Relaxed crystal structures

CrPdP (P-62m), relaxed in PBEsol:
{"group": "P-62m", "cell": {"a": 6.309, "c": 3.541}, "sites": [["Cr", "3g", 0.6051, 0, 0.5], ["Pd", "3f", 0.2673, 0, 0], ["P", "2c", "1/3", "2/3", 0], ["P", "1b", 0, 0, 0.5]]}

CrRuP (P-62m), relaxed in PBEsol:
{"group": "P-62m", "cell": {"a": 6.043, "c": 3.603}, "sites": [["Cr", "3g", 0.5933, 0, 0.5], ["Ru", "3f", 0.26, 0, 0], ["P", "2c", "1/3", "2/3", 0], ["P", "1b", 0, 0, 0.5]]}

VCrP (P-62m), relaxed in PBEsol:
{"group": "P-62m", "cell": {"a": 6.223, "c": 3.115}, "sites": [["V", "3g", 0.5978, 0, 0.5], ["Cr", "3f", 0.2573, 0, 0], ["P", "2c", "1/3", "2/3", 0], ["P", "1b", 0, 0, 0.5]]}
